Relaxed structures: LaW on amorphous HfO2

The learned potential PET-MAD made the oxide and the electrode by melting and quenching. DFT then relaxed the atoms toward forces of 0.1 eV/Å.

A periodic stack of oxide and electrode (Hf42La23O84W23), relaxed in r2SCAN:
172
Lattice="10.5 0 0 0 10.5 0 0 0 25.9859" pbc="T T T"
O 4.665 3.036 0.088
Hf 3.545 1.246 0.196
Hf 6.788 2.401 0.519
O 8.642 3.217 0.702
O 2.286 4.604 0.737
O 4.474 5.779 0.78
O 1.894 7.779 0.802
Hf 6.387 6.463 0.922
O 9.85 7.921 0.928
Hf 6.045 9.867 0.937
O 4.847 8.176 0.985
O 7.388 8.361 1.026
O 10.421 5.007 1.1
O 2.755 10.338 1.419
Hf 0.793 3.129 1.51
Hf 0.597 9.491 1.545
O 5.403 1.187 1.647
O 8.117 5.776 1.8
O 2.758 2.412 1.879
Hf 4.076 4.104 1.933
O 0.493 1.111 2.103
Hf 1.219 6.231 2.062
O 6.135 3.688 2.165
O 9.266 9.734 2.644
Hf 8.546 7.832 2.681
O 7.772 1.828 2.776
Hf 8.076 3.933 2.839
O 6.232 6.929 3.05
O 6.052 9.657 2.993
O 9.977 3.238 3.182
O 2.838 6.98 3.194
Hf 4.496 8.157 3.188
Hf 2.503 0.732 3.322
O 10.427 7.135 3.267
O 1.632 4.649 3.362
O 1.263 9.518 3.508
Hf 6.055 1.148 3.709
Hf 9.599 0.998 3.791
O 4.453 4.904 3.753
O 4.081 1.867 4.013
O 3.794 9.772 4.188
O 1.161 1.666 4.546
O 7.653 4.773 4.557
O 8.526 8.063 4.669
O 7.626 0.488 4.937
Hf 0.508 3.624 5
Hf 2.967 5.736 5.041
Hf 6.041 5.863 5.017
Hf 0.329 8.33 4.985
O 4.555 7.406 5.103
O 6.096 2.555 5.23
O 9.96 10.23 5.413
O 1.179 6.537 5.636
O 2.404 3.834 5.817
Hf 4.235 2.758 5.949
Hf 7.929 9.413 6.098
O 1.907 9.048 6.178
Hf 3.977 9.206 6.21
O 4.711 4.9 6.262
O 9.8 4.5 6.362
O 3.668 0.825 6.51
La 8.033 2.715 6.475
O 7.062 6.683 6.595
O 5.954 9.424 6.717
O 9.77 8.131 6.9
La 1.156 0.695 6.955
Hf 8.982 6.251 7.04
La 1.578 7.446 8.081
La 0.477 3.723 8.598
La 5.027 0.603 8.71
La 4.073 5.173 8.702
La 6.396 7.689 8.882
La 9.486 9.471 9.222
La 7.186 2.859 9.55
W 9.116 6.185 9.92
La 2.245 9.95 10.566
W 10.133 1.694 11.028
La 3.051 2.59 11.044
W 0.816 5.343 10.981
W 6.275 5.489 11.137
W 7.408 10.261 11.109
W 0.333 7.788 11.572
W 8.539 4.563 11.773
W 8.195 7.83 11.984
La 5.07 8.209 12.061
W 5.408 0.794 12.347
W 8.115 1.882 12.549
W 10.037 10.141 12.492
W 5.915 3.349 12.585
W 0.173 3.46 12.844
La 3.152 5.232 12.922
W 1.216 1.332 13.733
W 6.739 5.812 13.678
La 2.429 9.172 13.772
W 7.578 9.975 13.774
La 10.171 6.385 14.179
W 3.833 1.926 14.342
W 8.4 3.691 14.448
W 5.089 10.211 14.924
W 9.409 1.368 14.965
W 6.647 1.8 14.99
W 6.861 7.994 14.962
W 5.351 4.041 15.054
La 1.371 3.586 16.009
La 4.065 6.863 15.967
La 9.857 9.25 16.026
La 2.462 0.111 16.765
La 7.394 5.871 16.937
La 6.824 9.885 17.376
La 4.765 2.605 17.633
La 9.005 2.499 18.01
O 7.772 4.483 18.991
O 3.299 0.672 19.06
O 7.764 7.65 19.106
O 5.828 9.651 19.551
Hf 1.726 1.882 19.696
O 10.307 1.639 19.993
O 2.25 3.758 20.008
Hf 8.724 6.126 20.043
O 4.936 2.589 20.22
O 0.101 7.065 20.271
Hf 4.705 0.43 20.551
Hf 6.738 3.622 20.643
Hf 7.312 8.855 20.712
O 10.071 4.706 20.82
Hf 1.47 5.633 20.863
O 9.325 9.617 20.876
O 7.257 5.457 21.303
O 3.593 5.576 21.303
O 3.668 9.209 21.381
Hf 9.066 1.002 21.54
O 2.768 1.506 21.513
O 7.077 0.207 21.703
Hf 3.546 3.49 21.735
O 8.145 2.838 21.762
O 8.556 7.436 21.768
O 5.922 7.794 21.824
O 1.836 7.316 22.036
Hf 0.006 8.34 22.02
O 5.487 3.782 22.31
Hf 3.965 7.288 22.361
O 1.489 4.378 22.495
Hf 9.639 4.037 22.627
O 4.86 0.68 22.705
O 0.963 10.104 22.748
O 10.385 2.211 22.8
Hf 3.056 10.288 22.988
Hf 7.2 6.752 23.204
O 8.841 0.368 23.625
O 8.034 4.856 23.668
Hf 6.643 0.358 23.782
O 3.488 3.429 23.82
O 5.317 6.168 23.817
O 9.867 8.016 23.874
O 3.577 8.561 24.018
O 7.035 8.852 24.104
Hf 0.306 0.92 24.293
Hf 5.441 4.058 24.285
O 6.607 2.351 24.447
O 10.381 4.834 24.396
O 2.74 6.087 24.357
O 2.366 0.74 24.647
Hf 1.839 4.371 24.607
O 4.961 0.115 25.311
O 7.838 6.794 25.267
Hf 8.792 8.825 25.3
O 0.888 2.585 25.532
Hf 8.835 5.038 25.716
Hf 3.416 7.363 25.66
O 6.703 4.632 25.849
O 10.328 10.196 25.782
O 7.489 0.381 25.955

A periodic stack of oxide and electrode (Hf42La23O84W23), relaxed in r2SCAN:
172
Lattice="10.5 0 0 0 10.5 0 0 0 26.0459" pbc="T T T"
O 5.213 3.754 0.177
Hf 0.627 4.019 0.192
O 0.44 8.959 0.199
O 4.47 9.414 0.164
Hf 0.881 0.402 0.42
O 9.166 0.425 0.555
Hf 7.506 3.932 0.641
O 7.066 9.02 0.6
Hf 4.459 5.757 0.81
O 2.799 7.369 0.793
O 6.645 5.698 0.898
O 9.085 7.524 1.058
Hf 3.561 2.841 1.249
O 5.279 1.299 1.25
Hf 0.671 7.342 1.42
O 9.485 3.546 1.596
O 1.619 3.36 1.939
Hf 7.235 7.425 1.879
O 2.152 9.918 1.861
O 5.13 7.306 2.006
Hf 3.866 8.877 2.086
Hf 9.011 1.606 2.274
O 0.42 0.978 2.379
O 7.236 2.917 2.414
O 4.045 4.663 2.375
O 0.406 5.837 2.836
O 7.639 0.434 3.122
Hf 5.791 1.449 3.192
O 3.892 2.342 3.244
O 0.123 8.341 3.243
O 4.756 10.114 3.381
O 7.853 5.956 3.546
O 7.093 8.377 3.618
Hf 0.653 3.914 3.684
Hf 1.129 10.042 3.689
O 2.866 8.294 3.867
O 9.406 2.57 4.064
Hf 4.134 4.201 4.336
Hf 7.926 4.013 4.443
O 5.974 3.199 4.499
Hf 9.891 6.82 4.48
O 2.265 4.921 4.593
O 9.872 0.004 4.698
O 4.692 6.108 4.944
Hf 7.865 9.814 4.902
O 9.787 4.856 5.004
O 2.417 0.151 5.098
O 6.164 0.593 5.165
O 1.082 2.566 5.187
Hf 6.641 6.918 5.171
Hf 2.727 6.891 5.316
Hf 4.353 9.826 5.429
O 8.562 7.904 5.604
O 0.823 7.029 5.823
O 7.106 5.119 5.913
O 5.983 8.658 5.982
Hf 9.75 1.635 6.077
O 7.935 2.678 6.189
O 3.991 3.256 6.201
Hf 5.774 2.183 6.38
Hf 2.419 1.845 6.47
O 3.353 8.41 6.565
O 8.393 0.106 6.768
O 4.228 0.8 6.828
O 0.785 0.882 7.287
La 7.881 4.698 8.092
La 0.87 5.386 8.195
La 4.767 7.257 8.217
La 8.124 8.625 8.171
La 1.841 9.414 8.409
La 7.685 1.516 9.01
La 4.172 2.903 9.152
La 0.868 2.276 9.589
W 5.455 9.709 10.007
W 2.894 5.627 10.629
W 8.862 4.562 10.674
La 10.185 7.491 10.929
W 3.372 8.534 10.956
W 6.339 3.869 11.103
W 3.149 0.623 11.383
La 6.185 6.679 11.488
W 5.719 1.419 11.626
W 7.234 9.819 11.682
W 0.836 4.668 11.837
W 3.735 3.707 12.2
La 9.127 1.891 12.318
W 2.614 6.81 12.876
W 4.937 9.288 12.873
La 0.877 9.698 12.942
W 1.653 2.328 12.979
W 8.33 4.908 13.153
W 6.036 3.358 13.609
W 0.108 6.311 13.618
W 3.899 1.209 13.818
W 6.784 0.682 14.206
La 8.251 8.428 14.25
W 3.089 8.889 14.648
W 10.158 4.036 14.741
La 5.099 6.249 14.741
La 2.681 4.177 15.116
W 7.995 2.885 15.397
W 5.303 9.502 15.51
La 0.055 1.138 15.623
W 5.556 2.086 15.826
La 7.791 5.871 16.474
La 0.869 7.144 16.513
La 3.359 0.615 17.389
La 7.489 0.183 17.596
La 4.635 3.906 18.086
La 4.209 7.874 18.129
La 10.003 3.73 18.501
O 1.711 7.807 18.783
O 1.568 0.275 19.082
O 9.299 9.925 19.124
O 3.506 5.592 19.518
O 3.735 2.251 19.704
O 7.306 1.133 19.829
Hf 0.555 9.217 19.798
Hf 1.588 6.084 20.032
O 0.732 2.672 20.249
O 8.768 4.123 20.448
O 5.88 3.804 20.486
O 4.798 7.782 20.496
O 8.02 8.114 20.616
Hf 2.24 1.352 20.655
Hf 5.531 1.581 20.682
Hf 5.134 5.746 20.659
Hf 8.974 6.385 20.663
Hf 8.158 10.016 20.857
O 0.275 7.422 21.02
O 2.148 9.541 21.39
Hf 4.382 9.363 21.587
O 10.047 9.96 21.641
O 6.198 10.202 21.605
O 6.966 5.996 21.7
O 1.898 4.987 21.806
Hf 0.229 3.72 21.915
O 3.862 0.946 22.042
Hf 7.517 3.908 21.959
O 6.341 2.325 22.504
O 9.339 5.328 22.484
O 4.418 5.704 22.486
O 1.491 2.014 22.579
O 9.043 2.636 22.83
Hf 0.796 9.079 23.022
O 4.931 8.413 23.428
Hf 6.103 6.606 23.555
Hf 2.7 5.238 23.675
O 2.112 7.265 23.703
O 3.678 3.345 23.77
Hf 2.905 1.415 23.855
O 6.668 4.616 23.863
O 0.786 4.492 24.041
O 9.962 7.931 23.971
O 2.413 9.89 24.156
Hf 5.573 2.967 24.271
O 10.35 10.451 24.321
Hf 9.571 5.972 24.357
O 4.891 1.048 24.502
Hf 9.021 1.508 24.481
O 7.711 10.349 24.466
O 7.748 7.106 24.56
O 4.501 6.385 24.908
Hf 3.461 8.249 24.865
O 8.943 4.381 25.384
O 0.14 2.196 25.514
O 7.246 2.202 25.49
Hf 8.911 8.968 25.497
Hf 6.093 0.146 25.821
O 2.586 1.565 25.976
O 2.727 4.547 25.999
O 0.379 6.031 26.006

A periodic stack of oxide and electrode (Hf42La23O84W23), relaxed in r2SCAN:
172
Lattice="10.5 0 0 0 10.5 0 0 0 25.606" pbc="T T T"
Hf 3.701 8.691 0.012
Hf 8.879 4.315 0.084
Hf 8.816 9.073 0.233
Hf 5.921 6.367 0.417
O 2.281 10.382 0.511
O 10.302 7.697 0.683
O 4.904 10.332 0.829
O 7.612 0.254 1.036
O 7.248 8.086 1.062
O 1.935 5.077 1.153
O 7.454 5.223 1.392
O 2.214 7.785 1.395
O 5.834 2.456 1.522
O 3.059 2.548 1.592
O 4.599 5.046 1.597
O 0.334 1.66 1.69
O 4.825 7.733 1.705
O 9.86 4.367 1.834
O 9.555 9.629 2.146
Hf 1.178 3.47 2.253
Hf 6.211 9.422 2.25
Hf 2.95 0.456 2.379
Hf 8.916 1.028 2.506
Hf 3.292 6.377 2.554
Hf 0.42 8.127 2.646
Hf 4.789 3.397 2.887
O 1.665 9.65 3.169
Hf 8.099 4.931 3.34
O 4.437 9.949 3.332
O 7.071 0.516 3.364
O 8.419 2.898 3.446
O 9.36 6.648 3.489
O 2.992 4.289 3.563
O 1.483 6.554 3.56
O 6.068 4.638 3.808
O 2.186 1.423 3.998
O 0.629 3.582 4.153
O 6.684 8.633 4.208
O 4.204 6.91 4.329
O 9.554 0.712 4.439
O 10.355 8.711 4.622
O 4.607 2.478 4.682
Hf 0.253 5.566 4.907
Hf 8.554 7.834 5.083
Hf 4.641 8.936 5.118
Hf 0.962 10.367 5.088
Hf 7.462 0.042 5.234
O 7.484 6.107 5.18
Hf 9.482 2.712 5.263
Hf 2.485 3.024 5.287
Hf 5.587 5.752 5.521
O 2.79 9.376 5.812
O 0.796 1.94 6.107
O 5.571 0.002 6.171
O 7.746 1.901 6.225
O 1.743 4.789 6.208
O 9.915 6.679 6.322
Hf 5.611 2.212 6.44
O 5.317 7.579 6.552
O 8.101 9.127 6.685
O 5.82 4.182 6.796
O 3.54 2.313 6.956
La 2.76 6.94 6.992
O 0.418 9.999 7.067
La 2.485 0.309 7.963
La 9.322 0.959 8.239
La 0.228 4.201 8.208
La 9.959 8.033 8.241
La 6.15 9.046 8.404
La 3.7 3.787 8.878
La 6.656 5.347 9.337
W 1.634 6.049 9.911
W 1.321 1.616 10.132
W 3.574 7.531 10.486
W 7.958 7.743 10.585
W 9.625 5.636 10.855
La 4.164 0.239 11.206
W 9.74 2.205 11.219
La 0.885 9.039 11.201
La 6.855 2.299 11.276
W 1.693 3.784 11.311
W 8.791 10.106 11.262
W 3.946 5.42 11.716
W 5.908 7.341 12.005
W 7.325 5.164 12.54
W 1.309 6.37 12.539
W 6.889 9.65 12.764
W 4.241 3.155 12.893
W 8.887 7.154 12.915
W 10.025 4.183 12.97
La 1.407 1.419 13.585
La 3.611 8.167 13.826
W 5.288 0.983 13.986
W 2.268 4.566 14.018
W 5.088 5.158 14.196
La 8.592 1.399 14.358
La 10.292 9.137 14.558
W 6.359 3.09 14.884
W 8.283 4.936 14.95
W 0.061 6.338 14.87
La 6.591 7.639 15.236
W 0.196 3.928 15.476
La 2.987 10.067 16.317
La 3.431 3.011 16.444
La 2.616 6.529 16.828
La 6.359 0.385 17.12
La 9.375 6.983 17.589
La 6.605 4.152 17.756
La 10.128 1.424 18.008
O 2.08 0.482 18.363
O 1.006 6.796 18.648
O 3.238 8.365 18.647
Hf 1.311 8.982 19.06
O 8.03 0.376 19.2
O 3.521 3.268 19.194
Hf 3.724 1.262 19.386
Hf 5.029 8.299 19.426
O 5.265 10.283 19.495
O 7.539 3.028 19.649
O 7.21 8.135 19.557
O 9.005 5.407 19.74
O 0.097 10.415 19.833
O 5.33 6.125 19.898
O 10.412 2.543 20.06
Hf 8.858 9.366 20.343
Hf 6.602 1.301 20.407
Hf 3.866 4.737 20.51
Hf 0.398 6.463 20.546
Hf 7.311 6.403 20.562
O 2.218 5.601 20.899
Hf 8.943 3.595 20.992
O 2.596 0.25 21.074
O 1.393 8.203 21.08
O 4.742 1.675 21.24
Hf 0.681 1.164 21.408
O 9.127 7.424 21.399
O 4.42 8.506 21.516
O 7.145 10.155 21.7
O 2.049 2.764 21.983
O 7.661 4.904 22.024
O 9.657 10.386 22.032
O 7.425 2.321 22.111
O 4.862 4.249 22.105
O 10.291 5.04 22.057
O 6.791 7.255 22.34
Hf 2.64 9.094 22.39
O 9.931 2.408 22.625
Hf 3.526 1.562 22.898
Hf 5.931 8.954 22.972
Hf 8.422 0.866 23.226
Hf 8.755 6.483 23.222
O 1.623 0.405 23.319
Hf 0.916 3.859 23.349
Hf 6.342 3.926 23.386
O 4.138 10.105 23.562
O 5.101 2.27 24.071
O 2.228 5.156 24.128
O 8.719 8.207 24.069
O 2.257 8.087 24.184
O 6.926 10.393 24.214
O 2.479 2.569 24.51
O 7.514 5.459 24.496
O 10.13 5.597 24.591
O 5.351 7.906 24.652
O 7.674 2.721 24.83
O 5.163 4.877 24.758
O 9.693 0.301 24.86
O 0.062 3.098 25.076
Hf 0.978 1.164 25.227
Hf 1.401 6.634 25.386
Hf 3.445 4.226 25.511
Hf 6.134 1.314 25.58
